Relaxed point defects in Sr4Ti3O10 (I4/mmm)

Each is one defect in a periodic cell, named by the atoms that it adds and removes. Nearby atoms may have rearranged, and its site needn't be the most stable one. Unless it was free, the lattice is the bulk crystal's, which may come from another functional.

Rh in place of one Ti atom (O50RhSr20Ti14, charge -1), loosely relaxed in r2SCAN:
85
Lattice="7.8094 3.9047 0 3.9047 -7.8094 0 1.9524 1.9524 -14.0727" pbc="T T T"
Ti 5.856 -1.955 -14.062
Ti 9.763 -1.952 -14.063
Ti 1.952 1.952 -14.055
Ti 5.856 1.952 -14.063
Ti 9.761 1.955 -14.063
O 5.858 -5.858 -12.172
Sr 7.805 -3.905 -12.115
O 9.745 -1.956 -12.135
O 5.857 -1.932 -12.134
Sr 3.904 0.006 -12.113
Sr 7.811 0.001 -12.117
Sr 11.72 -0.003 -12.112
O 9.765 1.937 -12.136
O 5.875 1.956 -12.134
Sr 7.816 3.91 -12.116
O 9.765 -3.903 -10.17
O 5.865 -3.85 -10.167
O 3.906 -1.949 -10.171
O 7.814 -1.939 -10.171
O 11.662 -1.942 -10.166
O 5.867 -0.001 -10.169
O 9.759 0.004 -10.173
O 3.958 1.945 -10.165
O 7.808 1.943 -10.173
O 9.759 3.853 -10.165
Rh 5.856 -5.857 -10.135
Ti 5.859 -1.958 -10.114
Ti 9.77 -1.951 -10.115
Ti 5.851 1.955 -10.115
Ti 9.763 1.961 -10.115
Sr 3.939 -3.93 -8.39
Sr 7.781 -3.934 -8.388
Sr 3.875 0.031 -8.389
Sr 7.815 0.002 -8.382
Sr 7.845 3.935 -8.387
O 9.741 -1.955 -8.166
O 5.857 -1.921 -8.165
O 9.766 1.926 -8.167
O 5.888 1.958 -8.165
O 5.859 -5.853 -8.079
O 3.9 -3.901 -5.895
O 7.809 -3.905 -5.896
O 3.907 -0.004 -5.896
O 7.809 0 -5.895
O 7.803 3.901 -5.894
Sr 5.854 -5.86 -5.688
Sr 9.754 -1.955 -5.705
Sr 5.855 -1.947 -5.705
Sr 9.759 1.948 -5.707
Sr 5.862 1.955 -5.704
O 3.898 -5.857 -3.91
Ti 3.902 -3.906 -3.939
O 5.854 -3.903 -3.913
Ti 7.806 -3.907 -3.94
O 9.759 -3.906 -3.91
O 3.901 -1.951 -3.916
O 7.807 -1.955 -3.915
O 1.952 -0.006 -3.909
Ti 3.903 0 -3.94
O 5.857 -0.001 -3.914
Ti 7.807 -0.003 -3.939
O 9.76 0 -3.916
O 3.906 1.952 -3.914
O 7.808 1.951 -3.91
Ti 7.808 3.904 -3.937
O 3.898 -3.897 -1.967
O 7.799 -3.908 -1.966
O 3.913 0.004 -1.967
O 7.813 -0.011 -1.968
O 7.808 3.905 -1.967
Sr 5.856 -5.858 -1.924
Sr 1.952 -1.952 -1.92
Sr 5.855 -1.954 -1.922
Sr 9.762 -1.954 -1.921
Sr 5.856 1.953 -1.922
O 3.903 -5.851 -0.022
O 5.851 -3.907 -0.017
O 9.754 -3.908 -0.022
O 7.81 -1.958 -0.015
O 3.905 -1.947 -0.016
O 1.959 0.004 -0.023
O 5.862 0.002 -0.017
O 9.762 0 -0.008
O 7.812 1.945 -0.025
O 3.904 1.952 -0.009

Rh in place of one Ti atom (O50RhSr20Ti14, charge +1, atomic moments summing to 1.9 μB), loosely relaxed in r2SCAN:
85
Lattice="7.8094 3.9047 0 3.9047 -7.8094 0 1.9524 1.9524 -14.0727" pbc="T T T"
O 11.705 -1.933 -14.071
O 5.86 -5.857 -12.176
Sr 7.819 -3.896 -12.14
O 5.866 -1.967 -12.124
O 9.777 -1.95 -12.125
Sr 3.915 -0.011 -12.145
Sr 7.812 0 -12.142
Sr 11.708 0.009 -12.144
O 5.845 1.947 -12.126
O 9.76 1.963 -12.124
Sr 7.805 3.894 -12.142
O 5.864 -3.92 -10.18
O 9.766 -3.905 -10.173
O 3.908 -1.953 -10.174
O 7.818 -1.953 -10.171
O 11.73 -1.952 -10.182
O 5.859 -0.005 -10.173
O 9.767 0.004 -10.17
O 3.895 1.951 -10.18
O 7.808 1.953 -10.171
O 9.765 3.918 -10.181
Ti 5.861 -5.857 -10.052
Ti 5.862 -1.955 -10.135
Ti 9.767 -1.949 -10.137
Ti 5.857 1.95 -10.138
Ti 9.765 1.954 -10.138
Sr 3.898 -3.896 -8.376
Sr 7.828 -3.885 -8.373
Sr 3.92 -0.018 -8.375
Sr 7.808 0.002 -8.378
Sr 7.803 3.888 -8.39
O 5.863 -5.856 -8.17
O 5.858 -1.964 -8.188
O 9.778 -1.952 -8.19
O 5.848 1.954 -8.191
O 9.767 1.961 -8.19
O 3.901 -3.918 -5.885
O 7.82 -3.912 -5.884
O 3.892 -0.003 -5.885
O 7.812 0.007 -5.887
O 7.806 3.902 -5.905
Sr 5.866 -5.847 -5.685
Sr 5.861 -1.957 -5.699
Sr 9.747 -1.942 -5.702
Sr 5.843 1.929 -5.704
Sr 9.771 1.943 -5.702
Ti 7.808 3.901 -4.024
O 3.903 -5.873 -3.895
Ti 3.904 -3.91 -3.937
O 5.861 -3.909 -3.905
Ti 7.812 -3.905 -3.937
O 9.774 -3.908 -3.896
O 3.901 -1.96 -3.906
O 7.808 -1.95 -3.902
O 1.938 -0.004 -3.894
Ti 3.902 -0.007 -3.938
O 5.85 -0.002 -3.905
Ti 7.806 -0.001 -3.94
O 9.76 -0.002 -3.903
O 3.904 1.95 -3.904
O 7.805 1.964 -3.896
O 3.91 -3.92 -1.951
O 3.892 -0.007 -1.951
O 7.803 0.011 -1.951
Sr 5.864 -5.851 -1.934
O 7.823 -3.904 -1.95
Sr 1.961 -1.964 -1.93
Sr 5.856 -1.956 -1.933
Sr 9.753 -1.947 -1.931
Sr 5.85 1.941 -1.934
O 7.809 3.901 -1.899
O 3.924 -5.848 -0.002
O 1.953 -3.907 -0.002
Ti 3.898 -3.883 -0.001
O 5.875 -3.894 -0.002
Ti 7.786 -3.915 -0.001
O 3.909 -1.97 -0.001
O 7.808 -1.939 -0.002
Rh 0.002 -0.002 -0.002
O 1.965 -0.023 -0.003
Ti 3.931 0.006 -0.002
O 5.842 -0.016 -0.001
Ti 7.818 -0.025 -0.001
O 7.792 1.939 0
O 3.906 1.95 -0.002

Rh in place of one Ti atom (O50RhSr20Ti14, charge +3, atomic moments summing to 3.6 μB), loosely relaxed in r2SCAN:
85
Lattice="7.8094 3.9047 0 3.9047 -7.8094 0 1.9524 1.9524 -14.0727" pbc="T T T"
O 5.857 -5.859 -12.161
Sr 7.809 -3.896 -12.1
O 5.864 -1.969 -12.144
O 9.795 -1.953 -12.145
Sr 3.913 -0.014 -12.1
Sr 7.812 -0.001 -12.098
Sr 11.711 0.011 -12.1
O 5.83 1.951 -12.145
O 9.76 1.969 -12.143
Sr 7.815 3.894 -12.101
O 5.865 -3.914 -10.186
O 9.765 -3.906 -10.198
O 3.908 -1.953 -10.179
O 7.819 -1.955 -10.188
O 11.729 -1.951 -10.176
O 5.861 -0.002 -10.197
O 9.765 0.001 -10.195
O 3.896 1.951 -10.18
O 7.807 1.953 -10.186
O 9.763 3.914 -10.182
Ti 5.862 -1.954 -10.122
Ti 9.77 -1.951 -10.118
Ti 5.855 1.95 -10.119
Ti 9.767 1.954 -10.126
Ti 5.862 -5.856 -10.039
Sr 3.898 -3.893 -8.369
Sr 7.835 -3.893 -8.362
Sr 3.926 -0.012 -8.367
Sr 7.807 0 -8.374
Sr 7.793 3.893 -8.385
O 5.863 -5.856 -8.17
O 5.867 -1.961 -8.202
O 9.768 -1.946 -8.2
O 5.856 1.951 -8.202
O 9.76 1.955 -8.202
O 3.908 -3.912 -5.873
O 7.812 -3.907 -5.874
O 3.901 -0.009 -5.876
O 7.802 0.005 -5.875
O 7.806 3.899 -5.906
Sr 5.875 -5.849 -5.692
Sr 5.861 -1.957 -5.703
Sr 9.742 -1.946 -5.708
Sr 5.834 1.939 -5.714
Sr 9.773 1.938 -5.707
Ti 7.814 -3.906 -3.956
Ti 3.899 -0.005 -3.957
Ti 7.807 -0.002 -3.954
Ti 7.807 3.9 -4.038
O 3.905 -5.87 -3.894
Ti 3.903 -3.91 -3.95
O 5.863 -3.909 -3.889
O 9.773 -3.908 -3.896
O 3.904 -1.957 -3.88
O 7.808 -1.953 -3.878
O 1.939 -0.005 -3.901
O 5.849 -0.001 -3.888
O 9.761 -0.003 -3.897
O 3.904 1.95 -3.878
O 7.804 1.958 -3.89
Sr 5.853 -5.85 -1.974
Sr 1.958 -1.967 -1.976
Sr 5.856 -1.955 -1.977
Sr 9.756 -1.943 -1.976
Sr 5.86 1.94 -1.975
O 3.909 -3.926 -1.932
O 7.839 -3.908 -1.929
O 3.874 -0.003 -1.93
O 7.805 0.013 -1.931
O 7.812 3.903 -1.916
O 3.905 -5.891 -0.001
O 1.954 -3.907 -0.002
Ti 3.886 -3.851 -0.001
O 5.864 -3.912 -0.001
Ti 7.746 -3.921 -0.001
O 9.802 -3.91 -0.003
O 3.894 -1.956 -0.002
O 7.823 -1.953 0
Ti 7.831 -0.058 -0.002
Rh 0.001 -0.002 -0.002
O 1.915 0.001 0.001
Ti 3.97 0.013 -0.002
O 5.853 0.002 -0.001
O 3.906 1.95 -0.001
O 7.812 1.982 -0.002

Rh in place of one Ti atom (O50RhSr20Ti14, atomic moments summing to 0.9 μB), loosely relaxed in r2SCAN:
85
Lattice="7.8094 3.9047 0 3.9047 -7.8094 0 1.9524 1.9524 -14.0727" pbc="T T T"
Ti 5.857 -1.951 -14.066
O 11.721 -1.948 -14.064
O 3.898 1.96 -14.064
Ti 9.761 1.962 -14.07
O 5.857 -5.85 -12.115
Sr 7.814 -3.909 -12.143
O 5.863 -1.931 -12.128
O 9.771 -1.945 -12.119
Sr 3.908 0.006 -12.134
Sr 7.812 0.002 -12.138
Sr 11.709 0.001 -12.139
O 9.759 1.947 -12.129
O 5.85 1.966 -12.119
Sr 7.813 3.912 -12.145
O 9.764 -3.892 -10.17
O 5.871 -3.847 -10.154
O 3.907 -1.946 -10.173
O 7.826 -1.93 -10.163
O 11.711 -1.932 -10.167
O 5.862 0.012 -10.172
O 9.759 0.012 -10.174
O 3.91 1.948 -10.166
O 7.796 1.947 -10.164
O 9.752 3.862 -10.158
Rh 5.86 -5.851 -10.133
Ti 5.854 -1.952 -10.124
Ti 9.749 -1.953 -10.138
Ti 5.876 1.952 -10.137
Ti 9.772 1.953 -10.127
Sr 3.905 -3.906 -8.383
Sr 7.809 -3.917 -8.384
Sr 3.903 0.006 -8.386
Sr 7.812 0 -8.376
Sr 7.821 3.919 -8.387
O 5.859 -1.91 -8.177
O 9.784 -1.948 -8.184
O 9.764 1.925 -8.177
O 5.842 1.971 -8.185
O 5.857 -5.85 -8.144
O 3.909 -3.91 -5.893
O 7.808 -3.904 -5.897
O 3.898 0.007 -5.895
O 7.805 0.009 -5.891
O 7.809 3.908 -5.895
Sr 5.86 -5.852 -5.69
Sr 5.856 -1.947 -5.705
Sr 9.755 -1.942 -5.704
Sr 5.849 1.949 -5.707
Sr 9.766 1.949 -5.707
Ti 7.809 3.907 -3.955
O 3.902 -5.856 -3.908
Ti 3.905 -3.901 -3.938
O 5.859 -3.901 -3.905
Ti 7.81 -3.901 -3.948
O 9.764 -3.902 -3.914
O 7.806 -1.951 -3.912
O 3.902 -1.947 -3.914
O 1.947 0.001 -3.906
Ti 3.901 0.003 -3.949
O 5.852 0.004 -3.907
Ti 7.807 0.001 -3.941
O 9.761 0.004 -3.91
O 3.904 1.957 -3.911
O 7.807 1.958 -3.909
O 3.905 -3.892 -1.961
O 7.818 -3.903 -1.956
O 3.896 0.008 -1.955
O 7.807 -0.002 -1.961
Sr 5.86 -5.851 -1.933
Sr 1.955 -1.953 -1.928
Sr 5.856 -1.949 -1.928
Sr 9.758 -1.943 -1.931
Sr 5.853 1.953 -1.931
O 7.807 3.909 -1.943
Ti 3.906 -7.804 -0.02
O 7.808 -5.85 -0.001
O 3.905 -5.846 -0.011
O 1.952 -3.899 0.001
O 5.861 -3.899 -0.001
Ti 7.811 -3.898 -0.005
O 7.813 -1.95 -0.009
O 3.904 -1.942 -0.007
Ti 3.905 0.003 -0.004
O 5.853 0.004 0
O 7.81 1.954 -0.011

Rh in place of one Ti atom (O50RhSr20Ti14, charge +2, atomic moments summing to 2.7 μB), loosely relaxed in r2SCAN:
85
Lattice="7.8094 3.9047 0 3.9047 -7.8094 0 1.9524 1.9524 -14.0727" pbc="T T T"
O 5.862 -3.916 -14.04
O 9.763 -3.903 -14.048
O 3.907 -1.951 -14.05
O 7.82 -1.953 -14.049
O 11.728 -1.949 -14.038
O 5.859 -0.007 -14.045
O 9.764 0.011 -14.047
O 3.896 1.952 -14.043
O 7.804 1.955 -14.046
O 9.762 3.919 -14.038
Sr 7.822 -3.891 -12.2
Sr 3.919 -0.012 -12.199
Sr 7.81 0.002 -12.195
Sr 11.702 0.014 -12.2
Sr 7.799 3.894 -12.201
O 5.862 -5.854 -12.058
O 5.865 -1.98 -12.088
O 9.791 -1.947 -12.088
O 5.829 1.948 -12.087
O 9.758 1.981 -12.089
Rh 5.858 -5.857 -10.151
O 9.762 -3.905 -10.155
O 3.905 -1.952 -10.159
O 7.814 -1.958 -10.154
Ti 9.702 -1.971 -10.153
O 5.85 -0.006 -10.154
O 9.771 0.005 -10.156
Ti 9.776 1.89 -10.155
Ti 5.913 1.971 -10.152
O 7.803 1.96 -10.156
O 5.857 -3.947 -10.142
O 11.753 -1.955 -10.145
Ti 5.841 -1.891 -10.15
O 3.866 1.957 -10.142
O 9.766 3.947 -10.143
Sr 3.893 -3.896 -8.35
Sr 3.918 -0.009 -8.351
Sr 7.802 3.893 -8.362
Sr 7.821 -3.889 -8.349
Sr 7.811 0.003 -8.346
O 5.859 -5.853 -8.18
O 5.863 -1.979 -8.196
O 9.792 -1.944 -8.198
O 5.829 1.947 -8.197
O 9.759 1.982 -8.2
O 3.908 -3.909 -5.885
O 7.798 -3.91 -5.886
O 3.9 0 -5.886
O 7.806 -0.006 -5.886
O 7.814 3.909 -5.91
Sr 5.864 -5.85 -5.677
Sr 5.856 -1.959 -5.698
Sr 9.755 -1.944 -5.705
Sr 5.842 1.942 -5.706
Sr 9.767 1.947 -5.706
Ti 3.904 -3.908 -3.953
Ti 7.813 -3.901 -3.955
Ti 3.9 -0.005 -3.954
Ti 7.805 0.003 -3.958
Ti 7.807 3.903 -4.007
O 3.904 -5.862 -3.911
O 5.858 -3.907 -3.893
O 9.765 -3.905 -3.917
O 3.902 -1.956 -3.898
O 7.807 -1.951 -3.896
O 1.946 -0.001 -3.909
O 5.852 0 -3.898
O 9.76 -0.001 -3.899
O 3.902 1.951 -3.897
O 7.806 1.956 -3.915
Sr 5.867 -5.847 -1.958
Sr 1.96 -1.963 -1.961
Sr 9.753 -1.941 -1.961
Sr 5.847 1.943 -1.96
O 7.806 3.903 -1.952
O 3.907 -3.918 -1.935
O 7.828 -3.902 -1.935
Sr 5.857 -1.952 -1.946
O 3.891 -0.004 -1.935
O 7.805 0.017 -1.936
Ti 7.811 3.906 -0.109
Ti 3.909 -3.907 -0.024
Ti 7.815 -3.899 -0.026
Ti 3.902 0.001 -0.026
Ti 7.809 0.008 -0.027
